Relaxed structures from a DFT study of an O vacancy near the interface of amorphous Al2O3 on amorphous In3GaZn2O8

They can include metastable forms and reference structures, such as a clean host or a free molecule. Learned potentials proposed many of the starting structures, and made any amorphous part.

A periodic cell (Al52Ga10In30O157Zn20, charge +2), relaxed in r2SCAN:
269
Lattice="11 0 0 0 11 0 0 0 26.1985" pbc="T T T"
O 7.592 9.438 0.259
O 0.334 10.03 0.265
In 8.281 3.404 0.4
In 2.643 3.839 0.637
Zn 3.541 0.368 0.745
O 5.621 7.193 0.678
Zn 6.849 0.148 0.764
Ga 5.851 5.31 1.043
O 6.054 3.152 1.131
O 9.189 5.092 1.054
In 0.028 6.031 1.068
In 9.441 9.088 1.073
In 3.525 7.484 1.154
O 1.342 7.699 1.22
O 3.971 5.262 1.434
Zn 0.136 2.521 1.631
O 9.283 2.22 1.787
O 3.28 9.723 1.752
O 3.314 2.082 1.868
Zn 1.371 9.691 2.039
O 1.023 4.225 2.189
O 9.68 7.368 2.346
O 5.905 10.99 2.488
O 0.903 0.82 2.555
In 5.437 2.036 2.735
O 8.963 10.332 2.735
Zn 8.61 5.595 2.822
O 6.664 5.673 2.784
O 3.986 7.404 3.201
Ga 2.395 1.602 3.442
Zn 4.318 5.191 3.415
Ga 10.413 0.139 3.521
Zn 8.963 2.726 3.6
In 4.373 9.531 3.561
O 7.267 1.907 3.929
O 0.342 9.499 3.865
Ga 10.238 7.916 4.011
O 4.891 3.481 4.054
O 9.64 4.491 4.206
O 3.527 0.399 4.268
In 0.833 4.664 4.26
In 7.332 10.68 4.273
O 0.63 6.831 4.506
O 6.119 8.942 4.541
In 6.647 6.878 4.62
Zn 2.592 7.201 4.578
O 10.097 1.483 4.678
O 1.784 2.734 4.748
O 2.885 5.302 4.708
O 8.734 7.487 5.006
In 6.271 2.894 5.546
O 3.08 8.855 5.467
O 7.126 5 5.696
Zn 1.317 9.602 5.653
O 8.782 10.184 5.823
O 6.256 0.545 5.958
Zn 4.268 0.659 6.027
O 5.161 6.704 6.125
Zn 0.989 1.901 6.295
In 9.173 4.487 6.306
In 2.916 4.121 6.418
O 0.84 4.872 6.458
In 9.311 1.038 6.597
O 4.414 2.548 6.554
O 0.594 0.049 6.786
O 7.926 2.772 6.809
Zn 0.373 6.618 6.764
In 4.63 8.459 6.948
In 8.906 8.381 6.965
O 0.259 8.47 6.968
O 10.406 2.773 7.171
Zn 5.937 5.351 7.266
O 9.424 6.234 7.533
O 4.379 10.44 7.606
O 2.062 2.635 7.789
O 6.93 8.639 7.796
In 6.52 10.853 7.956
O 4.155 4.722 8.095
Ga 0.411 9.972 8.287
O 8.405 0.648 8.464
In 3.975 2.482 8.659
In 7.711 2.771 8.924
O 6.839 4.819 8.925
O 5.914 1.697 8.957
O 9.781 9.266 8.98
In 0.339 2.957 9.053
O 4.293 8.015 9.068
Zn 8.691 5.543 9.242
O 1.759 9.556 9.515
O 0.003 0.806 9.589
In 3.985 10.064 9.744
O 9.415 3.753 9.785
In 6.533 8.11 9.831
O 3.336 1.003 10.026
In 4.739 5.214 10.034
Zn 2.25 7.695 9.96
O 6.141 10.14 10.105
In 9.158 0.066 10.334
O 1.719 3.724 10.384
O 8.462 7.153 10.371
Ga 10.081 8.073 10.413
Zn 1.575 0.359 10.586
O 0.496 6.953 10.557
O 4.542 3.253 10.685
Zn 5.834 1.623 10.937
O 7.892 1.652 10.968
O 3.129 6.337 11.025
O 5.944 6.516 11.101
Ga 2.919 2.784 11.548
O 9.856 9.522 11.614
In 1.343 5.315 11.827
O 3.613 9.457 11.875
In 9.037 3.017 12.012
O 1.927 1.333 12.191
Zn 7.784 6.451 12.151
In 4.445 7.445 12.305
O 10.743 4.01 12.431
O 7.798 4.604 12.612
O 5.211 1.194 12.688
O 6.175 8.559 12.7
O 2.847 4.109 12.819
Zn 5.468 10.323 12.792
O 9.952 1.337 13.201
Ga 9.893 8.962 13.375
O 8.643 7.583 13.5
Ga 0.761 1.417 13.575
In 2.427 9.433 13.619
O 0.595 8.36 13.732
O 0.865 5.664 14
O 3.36 7.514 13.997
Ga 5.845 2.017 14.192
Al 10.911 4.228 14.162
O 7.677 2.416 14.344
O 5.605 3.859 14.259
Al 7.423 4.236 14.3
Zn 3.769 4.454 14.382
O 1.312 10.948 14.524
In 7.078 8.511 14.605
O 0.875 2.858 14.698
O 6.318 10.475 14.657
O 9.382 9.934 14.865
O 9.376 4.497 15.007
Al 0.707 7.081 14.956
In 9.088 1.073 15.189
O 7.214 5.708 15.363
O 3.044 9.386 15.683
O 5.215 1.569 15.918
O 4 5.768 15.894
Al 8.916 5.971 15.949
O 10.158 7.253 15.851
Al 3.6 7.636 15.855
O 5.572 7.686 15.944
O 2.967 3.524 16.247
O 1.88 6.892 16.219
Al 1.8 10.521 16.239
Al 6.101 0.059 16.291
Al 5.709 5.86 16.41
Al 9.729 8.955 16.351
Al 1.186 2.636 16.472
O 10.339 2.062 16.648
O 8.034 8.459 16.627
Al 2.327 5.194 16.681
O 7.784 0.407 16.772
O 2.023 1.139 16.845
Al 4.5 2.873 16.938
O 0.276 9.71 16.914
O 0.602 4.318 16.986
O 5.691 4.184 17.22
Al 9.739 3.583 17.377
O 5.462 9.845 17.395
O 8.849 5.166 17.524
Al 6.494 8.274 17.501
O 8 2.889 17.807
O 3.819 7.753 17.858
O 6.572 6.414 17.972
Al 7.223 4.46 18.111
O 2.569 10.261 18.193
Al 7.878 1.233 18.332
O 4.167 2.034 18.433
O 2.51 5.3 18.431
Al 4.057 9.404 18.354
Al 0.813 9.614 18.649
Al 2.509 1.133 18.683
O 1.389 2.576 18.764
Al 2.677 6.958 18.947
Al 1.08 4.371 19.083
O 6.434 0.62 19.162
O 10.164 3.496 19.165
O 1.301 8.005 19.166
O 10.114 9.091 19.232
O 9.296 0.882 19.34
O 6.788 8.56 19.252
O 0.761 0.203 19.527
Al 10.851 1.851 19.511
O 0.013 5.755 19.456
Al 7.179 6.828 19.696
Al 5.035 1.572 19.948
O 7.46 4.757 19.864
Al 9.396 5.047 19.947
Al 10.634 7.446 19.909
O 8.892 6.822 20.032
O 4.497 9.38 20.145
Al 9.442 10.35 20.236
Al 6.345 10.018 20.289
O 3.31 0.905 20.389
O 3.401 6.79 20.544
O 1.842 4.297 20.869
O 5.905 6.418 20.887
O 5.87 2.862 20.952
O 7.941 10.225 21.066
O 0.418 1.893 21.242
Al 6.108 4.662 21.314
Al 4.789 7.787 21.302
Al 0.927 0.179 21.418
O 5.532 0.394 21.386
O 2.063 9.823 21.549
Al 3.765 10.515 21.468
O 9.784 4.638 21.626
Al 2.919 5.497 21.635
O 0.117 7.439 21.629
O 10.389 10.386 21.705
Al 1.376 3.07 22.043
O 6.126 8.812 21.982
O 4.34 4.591 22.225
Al 6.468 1.71 22.266
Al 1.679 8.138 22.391
Al 0.079 5.736 22.509
O 3.59 8.232 22.611
Al 7.543 9.559 22.648
O 8.14 2.247 22.671
O 7.157 4.827 22.827
O 1.848 6.28 22.794
O 2.747 2.392 23.002
Al 8.783 4.029 22.956
O 0.602 3.998 23.269
O 3.948 10.896 23.293
O 0.956 0.409 23.411
Al 10.455 9.997 23.405
Al 4.122 3.389 23.509
O 8.976 8.889 23.462
O 7.029 0.057 23.588
O 5.569 2.365 23.687
O 9.832 5.866 23.789
Al 2.595 0.827 23.855
O 0.741 8.805 23.884
Al 8.466 1.387 24.226
Al 6.549 5.739 24.237
O 4.999 6.423 24.163
Al 4.123 7.886 24.235
Al 5.382 10.787 24.333
Al 9.248 7.367 24.386
O 9.801 0.265 24.586
O 9.315 3.317 24.585
O 7.557 7.1 24.833
O 5.369 9.09 24.832
Al 0.06 3.757 24.892
O 4.015 3.385 25.297
Al 0.477 0.577 25.38
O 2.814 8.036 25.398
O 2.291 0.562 25.53
Al 5.684 2.575 25.585
O 6.617 4.593 25.586
Al 1.042 8.425 25.643
O 7.447 1.711 25.658
O 5.16 0.739 25.839
O 1.055 4.893 25.823
O 10.284 7.699 25.803
Al 6.549 8.192 25.809
O 0.411 2.294 25.875

A periodic cell (Al52Ga10In30O157Zn20, charge +1, net moment 1 μB), relaxed in r2SCAN:
269
Lattice="11 0 0 0 11 0 0 0 26.1985" pbc="T T T"
O 7.597 9.447 0.239
O 0.333 10.03 0.248
In 8.261 3.413 0.416
In 2.639 3.844 0.637
Zn 3.544 0.372 0.745
O 5.61 7.201 0.656
Zn 6.86 0.159 0.76
O 9.176 5.108 1.036
Ga 5.844 5.32 1.038
O 6.049 3.15 1.121
In 0.027 6.028 1.077
In 9.439 9.086 1.072
In 3.517 7.491 1.15
O 1.335 7.702 1.205
O 3.966 5.271 1.422
Zn 0.132 2.525 1.635
O 3.276 9.724 1.741
O 9.278 2.231 1.785
O 3.305 2.087 1.855
Zn 1.367 9.692 2.039
O 1.018 4.233 2.18
O 9.681 7.371 2.343
O 5.899 0.001 2.462
O 0.898 0.82 2.543
In 5.429 2.038 2.733
O 8.959 10.346 2.714
Zn 8.604 5.6 2.82
O 6.656 5.672 2.766
O 3.976 7.405 3.193
Ga 2.389 1.604 3.436
Zn 4.327 5.207 3.415
Ga 10.408 0.139 3.518
Zn 8.958 2.728 3.607
In 4.371 9.532 3.559
O 7.261 1.907 3.923
O 0.338 9.5 3.857
O 4.89 3.489 4.044
Ga 10.237 7.914 4.015
O 9.637 4.497 4.196
O 3.532 0.408 4.254
In 0.832 4.669 4.263
In 7.33 10.684 4.266
O 0.634 6.832 4.494
O 6.139 8.938 4.483
In 6.649 6.881 4.623
Zn 2.591 7.204 4.584
O 10.096 1.485 4.673
O 1.778 2.737 4.738
O 2.887 5.305 4.701
O 8.736 7.48 5.008
In 6.264 2.893 5.545
O 3.082 8.867 5.459
O 7.118 4.999 5.694
Zn 1.312 9.607 5.652
O 8.783 10.181 5.811
O 6.238 0.532 5.949
Zn 4.251 0.657 6.029
O 5.161 6.719 6.131
Zn 0.991 1.909 6.292
In 9.168 4.487 6.303
In 2.921 4.133 6.422
O 4.409 2.549 6.549
O 0.852 4.878 6.46
In 9.317 1.031 6.598
O 0.588 0.055 6.787
O 7.923 2.763 6.801
Zn 0.376 6.617 6.791
In 8.899 8.382 6.968
O 0.273 8.473 6.973
In 4.588 8.452 6.981
O 10.404 2.776 7.17
Zn 5.938 5.36 7.27
O 9.427 6.236 7.535
O 4.356 10.449 7.623
O 2.065 2.636 7.787
O 6.915 8.645 7.808
In 6.506 10.851 7.952
O 4.16 4.723 8.105
Ga 0.417 9.97 8.29
O 8.396 0.64 8.461
In 3.978 2.486 8.659
In 7.715 2.766 8.916
O 6.846 4.816 8.928
O 5.911 1.692 8.957
O 9.786 9.258 8.986
In 0.343 2.947 9.052
O 4.241 8.017 9.09
Zn 8.698 5.544 9.242
O 1.752 9.562 9.537
O 10.99 0.809 9.594
O 9.419 3.748 9.798
In 6.554 8.119 9.848
In 3.969 10.084 9.762
Zn 2.283 7.663 9.928
In 4.768 5.207 10.043
O 3.31 1.034 10.056
O 6.12 10.143 10.127
In 9.148 0.049 10.331
O 1.72 3.692 10.398
O 8.489 7.144 10.391
Ga 10.114 8.062 10.413
Zn 1.545 0.337 10.604
O 0.533 6.939 10.554
O 4.563 3.251 10.695
Zn 5.854 1.639 10.944
O 7.896 1.653 10.977
O 3.153 6.313 11.052
O 5.966 6.517 11.117
Ga 2.933 2.728 11.532
O 9.882 9.508 11.624
In 1.372 5.287 11.832
O 3.628 9.467 11.897
In 9.06 3.029 11.988
O 1.921 1.294 12.212
Zn 7.8 6.438 12.158
In 4.455 7.449 12.308
O 10.741 4.041 12.463
O 5.207 1.198 12.694
O 7.823 4.595 12.652
O 6.187 8.564 12.707
O 2.84 4.044 12.826
Zn 5.469 10.325 12.771
O 9.95 1.355 13.222
Ga 9.9 8.941 13.377
O 8.65 7.563 13.527
Ga 0.761 1.409 13.591
In 2.425 9.432 13.62
O 0.601 8.342 13.751
O 3.367 7.517 14.003
O 0.911 5.638 14.052
Ga 5.842 2.002 14.204
Al 10.927 4.221 14.194
O 5.601 3.847 14.275
Al 7.412 4.214 14.322
O 7.668 2.406 14.393
Zn 3.763 4.437 14.372
O 1.295 10.931 14.539
In 7.086 8.524 14.603
O 0.881 2.841 14.722
O 6.32 10.484 14.66
O 9.38 9.922 14.867
Al 0.721 7.07 14.976
O 9.412 4.469 15.093
In 9.098 1.067 15.197
O 7.224 5.681 15.388
O 3.053 9.387 15.692
O 5.213 1.562 15.936
O 4.001 5.761 15.886
O 10.171 7.245 15.871
Al 3.608 7.635 15.852
O 5.58 7.678 15.942
Al 8.919 5.975 15.975
O 1.892 6.903 16.244
Al 1.801 10.513 16.241
Al 6.108 0.057 16.297
O 2.968 3.518 16.259
Al 5.706 5.852 16.411
Al 9.734 8.948 16.352
Al 1.196 2.627 16.495
O 8.041 8.441 16.632
O 10.349 2.048 16.672
Al 2.335 5.193 16.677
O 7.793 0.394 16.78
O 2.037 1.128 16.85
Al 4.499 2.868 16.947
O 0.277 9.706 16.92
O 0.61 4.32 16.993
O 5.682 4.182 17.234
Al 9.739 3.596 17.339
O 5.468 9.839 17.395
Al 6.495 8.266 17.498
O 8.851 5.182 17.561
O 7.999 2.894 17.787
O 3.832 7.748 17.861
O 6.566 6.411 17.976
Al 7.22 4.46 18.113
O 2.572 10.253 18.204
Al 7.88 1.241 18.327
O 4.165 2.031 18.444
O 2.516 5.298 18.43
Al 4.061 9.399 18.351
Al 2.509 1.126 18.688
Al 0.816 9.614 18.652
O 1.393 2.576 18.75
Al 2.677 6.957 18.939
O 10.166 3.5 19.143
Al 1.073 4.373 19.063
O 6.434 0.625 19.156
O 1.301 8.003 19.165
O 6.788 8.559 19.249
O 10.114 9.095 19.234
O 9.292 0.888 19.34
O 0.015 5.761 19.444
O 0.759 0.209 19.518
Al 10.847 1.856 19.492
Al 7.175 6.827 19.695
O 7.455 4.753 19.866
Al 9.395 5.048 19.918
Al 10.63 7.447 19.904
Al 5.035 1.57 19.955
O 8.889 6.823 20.024
O 4.497 9.379 20.142
Al 9.44 10.356 20.233
Al 6.344 10.018 20.284
O 3.302 0.904 20.396
O 3.399 6.793 20.54
O 1.833 4.301 20.862
O 5.901 6.416 20.884
O 5.872 2.857 20.956
O 7.939 10.228 21.06
O 0.414 1.9 21.226
Al 6.107 4.658 21.311
Al 4.788 7.785 21.3
Al 0.927 0.186 21.412
O 5.529 0.39 21.378
O 2.054 9.82 21.534
Al 3.759 10.508 21.467
O 9.785 4.642 21.601
Al 2.914 5.496 21.625
O 0.109 7.442 21.623
O 10.387 10.395 21.7
Al 1.365 3.076 22.036
O 6.128 8.811 21.975
O 4.335 4.59 22.212
Al 6.476 1.698 22.273
Al 1.673 8.143 22.383
Al 0.07 5.738 22.492
O 3.586 8.244 22.602
Al 7.537 9.571 22.646
O 8.143 2.265 22.663
O 7.154 4.836 22.821
O 1.841 6.282 22.783
Al 8.789 4.059 22.95
O 2.739 2.403 22.995
O 0.586 4.001 23.262
O 3.942 10.903 23.285
O 0.961 0.415 23.394
Al 10.451 10.006 23.401
Al 4.119 3.394 23.502
O 8.972 8.899 23.457
O 7.015 0.074 23.565
O 5.565 2.371 23.679
Al 2.593 0.838 23.849
O 9.801 5.864 23.759
O 0.736 8.81 23.873
O 4.991 6.43 24.132
Al 8.498 1.443 24.229
Al 6.54 5.746 24.23
Al 4.12 7.894 24.228
Al 5.379 10.797 24.326
Al 9.239 7.37 24.377
O 9.806 0.283 24.573
O 9.313 3.316 24.578
O 7.547 7.108 24.821
O 5.368 9.097 24.818
Al 0.059 3.754 24.892
O 4.009 3.392 25.287
Al 0.479 0.578 25.384
O 2.808 8.039 25.385
O 2.291 0.567 25.522
O 7.448 1.722 25.647
Al 5.678 2.579 25.578
O 6.604 4.6 25.575
Al 1.035 8.424 25.636
O 5.156 0.747 25.827
O 1.047 4.898 25.813
O 10.28 7.697 25.787
Al 6.547 8.205 25.802
O 0.406 2.293 25.871

A periodic cell (Al52Ga10In30O157Zn20, charge +1, net moment 1 μB), relaxed in r2SCAN:
269
Lattice="11 0 0 0 11 0 0 0 26.1985" pbc="T T T"
O 7.569 9.419 0.302
O 0.348 10.032 0.26
In 8.249 3.413 0.413
In 2.579 3.795 0.627
O 5.579 7.144 0.652
Zn 6.849 0.17 0.777
Zn 3.55 0.345 0.761
O 9.135 5.166 0.91
Ga 5.772 5.249 1.034
In 0.014 6.016 1.103
In 9.443 9.116 1.096
O 5.974 3.134 1.181
In 3.503 7.454 1.164
O 1.333 7.679 1.227
O 3.898 5.221 1.436
Zn 0.092 2.493 1.669
O 9.234 2.255 1.81
O 3.272 9.692 1.773
O 3.265 2.081 1.869
Zn 1.347 9.682 2.037
O 0.957 4.221 2.224
O 9.647 7.389 2.374
O 5.904 0.035 2.476
O 0.845 0.792 2.622
O 6.594 5.624 2.743
Zn 8.529 5.644 2.682
O 8.976 10.421 2.717
In 5.326 2.064 2.846
O 4.034 7.308 3.206
Ga 2.36 1.555 3.436
Zn 4.232 5.181 3.417
Zn 8.926 2.731 3.636
In 4.413 9.536 3.552
Ga 10.399 0.093 3.684
O 0.321 9.431 3.808
O 7.198 1.952 3.932
O 9.504 4.551 4.027
Ga 10.16 7.877 4.079
O 3.686 0.502 4.194
In 7.364 10.693 4.2
O 4.759 3.511 4.261
In 0.68 4.621 4.318
O 6.201 8.967 4.449
In 6.543 6.875 4.531
O 0.605 6.848 4.608
Zn 2.625 7.165 4.595
O 1.75 2.693 4.75
O 10.114 1.517 4.808
O 2.72 5.275 4.752
O 8.669 7.296 5.064
O 3.274 8.823 5.353
Zn 1.415 9.371 5.467
O 6.937 4.911 5.629
O 9.07 10.05 5.603
In 6.353 2.752 5.7
O 6.837 0.61 6.127
In 3.21 3.813 6.08
In 8.979 4.927 6.108
O 5.203 6.767 6.145
Zn 3.617 0.467 6.17
Zn 0.932 1.714 6.27
O 0.094 4.753 6.4
O 1.736 10.93 6.532
In 9.022 0.954 6.585
O 4.457 2.216 6.608
O 8.284 2.98 6.836
Zn 0.233 6.635 6.779
O 0.397 8.545 6.944
In 8.8 8.501 7.027
In 4.634 8.455 7.052
Zn 5.917 5.371 7.261
O 1.955 2.862 7.597
O 9.307 6.513 7.597
O 4.399 10.444 7.629
O 10.809 1.017 7.777
O 4.19 4.659 7.997
O 6.869 8.747 7.984
Ga 0.57 10.197 7.994
In 6.37 10.963 8.12
O 8.266 0.7 8.537
In 3.868 2.595 8.684
In 7.736 2.861 8.927
O 6.86 4.887 8.914
O 9.861 9.438 8.894
O 5.871 1.875 8.957
In 0.378 2.954 9.041
O 3.93 8.095 9.021
Zn 8.691 5.66 9.239
O 9.514 3.884 9.576
O 1.566 9.839 9.557
Zn 2.236 7.638 9.784
In 3.774 10.148 9.771
O 3.143 1.137 9.973
In 4.806 5.251 9.984
In 6.713 8.338 10.144
O 5.913 10.266 10.207
In 9.213 0.147 10.279
O 1.836 3.728 10.329
Ga 10.211 8.219 10.289
O 0.565 7.012 10.44
O 8.583 7.259 10.421
O 10.748 1.506 10.523
Zn 1.375 0.477 10.683
O 4.569 3.328 10.718
Zn 5.898 1.824 10.978
O 7.882 1.762 10.953
O 3.196 6.339 11.016
O 5.998 6.57 11.064
Ga 2.96 2.749 11.558
O 9.912 9.581 11.582
In 9.299 2.948 11.849
In 1.458 5.328 11.784
O 3.608 9.505 11.896
Zn 7.954 6.357 12.124
O 2.06 1.283 12.315
In 4.472 7.498 12.256
O 10.828 4.128 12.382
O 7.932 4.518 12.541
O 6.249 8.662 12.544
O 5.198 1.279 12.685
Zn 5.456 10.407 12.68
O 2.849 4.073 12.838
O 9.999 1.431 13.313
Ga 9.921 8.973 13.328
O 8.658 7.597 13.473
Ga 0.818 1.432 13.624
In 2.443 9.473 13.632
O 0.619 8.371 13.729
O 0.954 5.681 14.019
O 3.439 7.563 13.985
Al 10.971 4.26 14.121
Ga 5.841 2.072 14.196
O 5.65 3.919 14.197
Al 7.505 4.218 14.236
Zn 3.816 4.508 14.337
O 7.657 2.419 14.45
In 7.088 8.54 14.534
O 6.27 10.458 14.62
O 1.29 10.94 14.576
O 0.912 2.899 14.719
O 9.383 9.937 14.826
O 9.43 4.519 14.954
Al 0.736 7.095 14.957
In 9.102 1.094 15.21
O 7.258 5.699 15.318
O 3.048 9.391 15.707
O 10.178 7.254 15.84
Al 3.632 7.646 15.842
O 5.2 1.576 15.91
O 4.027 5.773 15.88
Al 8.948 5.957 15.918
O 5.604 7.687 15.909
O 1.911 6.906 16.224
Al 6.092 0.058 16.252
O 2.977 3.531 16.276
Al 9.733 8.959 16.307
Al 1.8 10.52 16.269
Al 5.752 5.851 16.359
Al 1.205 2.651 16.481
O 8.044 8.478 16.599
O 10.364 2.064 16.676
Al 2.357 5.204 16.68
O 7.772 0.398 16.765
O 2.03 1.146 16.869
Al 4.507 2.874 16.943
O 0.263 9.71 16.932
O 0.619 4.317 17.043
O 5.712 4.18 17.193
Al 9.753 3.569 17.404
O 5.467 9.851 17.38
O 8.86 5.146 17.494
Al 6.512 8.279 17.471
O 8.01 2.873 17.827
O 6.594 6.412 17.942
O 3.846 7.754 17.861
Al 7.236 4.451 18.092
O 2.567 10.258 18.209
Al 7.876 1.213 18.33
Al 4.067 9.408 18.345
O 4.182 2.037 18.444
O 2.528 5.307 18.437
Al 2.519 1.138 18.696
Al 0.805 9.607 18.665
O 1.398 2.569 18.809
Al 2.693 6.965 18.944
Al 1.086 4.373 19.067
O 6.438 0.603 19.177
O 10.16 3.487 19.191
O 1.306 7.997 19.169
O 6.789 8.556 19.235
O 9.293 0.87 19.349
O 10.121 9.082 19.269
Al 10.852 1.843 19.527
O 0.01 5.746 19.465
O 0.752 0.192 19.555
Al 7.178 6.821 19.673
O 7.459 4.752 19.852
Al 10.636 7.436 19.918
Al 5.043 1.56 19.954
Al 9.396 5.039 19.962
O 8.889 6.812 20.034
O 4.499 9.375 20.148
Al 6.348 10.005 20.289
Al 9.443 10.344 20.256
O 3.321 0.896 20.393
O 3.397 6.791 20.552
O 1.83 4.301 20.881
O 5.902 6.411 20.87
O 5.873 2.853 20.958
O 7.939 10.207 21.078
O 0.404 1.884 21.267
Al 6.104 4.656 21.306
Al 4.788 7.778 21.304
Al 0.915 0.171 21.442
O 5.532 0.381 21.399
Al 3.764 10.506 21.476
O 9.774 4.635 21.645
Al 2.914 5.494 21.637
O 0.118 7.427 21.638
O 2.058 9.822 21.566
O 10.377 10.383 21.737
Al 1.367 3.069 22.05
O 6.125 8.796 21.988
O 4.335 4.58 22.217
Al 6.454 1.699 22.278
Al 1.676 8.132 22.402
Al 0.078 5.73 22.528
O 3.589 8.23 22.617
O 8.128 2.227 22.674
Al 7.536 9.547 22.661
O 7.15 4.816 22.827
O 1.851 6.275 22.809
O 2.741 2.381 22.994
Al 8.764 3.998 22.951
O 0.597 3.989 23.285
O 3.942 10.886 23.305
O 0.954 0.402 23.444
Al 10.438 9.981 23.434
Al 4.112 3.383 23.508
O 8.96 8.872 23.49
O 7.022 0.044 23.605
O 5.556 2.358 23.694
O 9.849 5.864 23.82
Al 2.597 0.828 23.871
O 0.732 8.793 23.892
O 4.986 6.403 24.142
Al 8.454 1.387 24.245
Al 6.531 5.712 24.245
Al 4.118 7.87 24.241
Al 5.376 10.77 24.346
Al 9.235 7.349 24.424
O 9.788 0.261 24.605
O 9.292 3.298 24.581
O 5.368 9.07 24.84
Al 0.025 3.769 24.904
O 7.541 7.066 24.857
O 3.98 3.373 25.293
Al 0.478 0.585 25.385
O 2.806 8.027 25.403
O 2.294 0.593 25.551
Al 5.651 2.574 25.605
O 6.552 4.529 25.574
O 7.427 1.715 25.676
Al 1.031 8.412 25.651
O 5.144 0.728 25.84
O 1.029 4.894 25.835
O 10.271 7.716 25.827
Al 6.539 8.17 25.832
O 0.386 2.301 25.899
